Relaxed crystal structures

Zn(BF4)F (C2/c), relaxed in r2SCAN+rVV10:
{"group": "C2/c", "cell": {"a": 7.406, "b": 6.963, "c": 7.159, "beta": 119.19}, "sites": [["Zn", "4a", 0, 0, 0], ["B", "4e", 0, 0.4061, 0.25], ["F", "4e", 0, 0.9167, 0.25], ["F", "8f", 0.0135, 0.2903, 0.4172], ["F", "8f", 0.1755, 0.5223, 0.328]]}

ZnAu2F8 (P21/c), relaxed in r2SCAN+rVV10:
{"group": "P2_1/c", "cell": {"a": 5.476, "b": 5.387, "c": 10.601, "beta": 109.79}, "sites": [["Zn", "2a", 0, 0, 0], ["Au", "4e", 0.3678, 0.1924, 0.3422], ["F", "4e", 0.0651, 0.0794, 0.1965], ["F", "4e", 0.1674, 0.1924, 0.4647], ["F", "4e", 0.3279, 0.6927, 0.5137], ["F", "4e", 0.4357, 0.6858, 0.2756]]}

Tl2Zn3F8 (C2/m), relaxed in r2SCAN+rVV10:
{"group": "C2/m", "cell": {"a": 13.097, "b": 6.22, "c": 5.341, "beta": 108.43}, "sites": [["Tl", "4i", 0.2823, 0, 0.8294], ["Zn", "2a", 0, 0, 0], ["Zn", "4h", 0, 0.2574, 0.5], ["F", "4i", 0.0851, 0, 0.3994], ["F", "4i", 0.4036, 0, 0.5347], ["F", "8j", 0.084, 0.2252, 0.8819]]}

Tl2Zn3F8 (R-3m), relaxed in r2SCAN+rVV10:
{"group": "R-3m", "cell": {"a": 6.191, "c": 18.858}, "sites": [["Tl", "6c", 0, 0, 0.1423], ["Zn", "9e", 0.5, 0, 0], ["F", "6c", 0, 0, 0.3913], ["F", "18h", 0.8184, 0.1816, 0.0557]]}

AgZn2F5 (Cmcm), relaxed in r2SCAN+rVV10:
{"group": "Cmcm", "cell": {"a": 3.985, "b": 10.083, "c": 10.025}, "sites": [["Ag", "4c", 0, 0.0572, 0.25], ["Zn", "8f", 0, 0.3565, 0.0614], ["F", "4c", 0, 0.3004, 0.25], ["F", "8f", 0, 0.1722, 0.5349], ["F", "8f", 0, 0.4516, 0.6169]]}

Rb2Zn3F8 (R-3m), relaxed in r2SCAN+rVV10:
{"group": "R-3m", "cell": {"a": 6.255, "c": 18.446}, "sites": [["Rb", "6c", 0, 0, 0.1509], ["Zn", "9e", 0.5, 0, 0], ["F", "6c", 0, 0, 0.3939], ["F", "18h", 0.8146, 0.1854, 0.0569]]}

Rb2Zn3F8 (C2/m), relaxed in r2SCAN+rVV10:
{"group": "C2/m", "cell": {"a": 12.918, "b": 6.3, "c": 5.367, "beta": 108.45}, "sites": [["Rb", "4i", 0.2735, 0, 0.8271], ["Zn", "2a", 0, 0, 0], ["Zn", "4h", 0, 0.2591, 0.5], ["F", "4i", 0.0876, 0, 0.3989], ["F", "4i", 0.4003, 0, 0.5189], ["F", "8j", 0.0856, 0.2182, 0.8772]]}
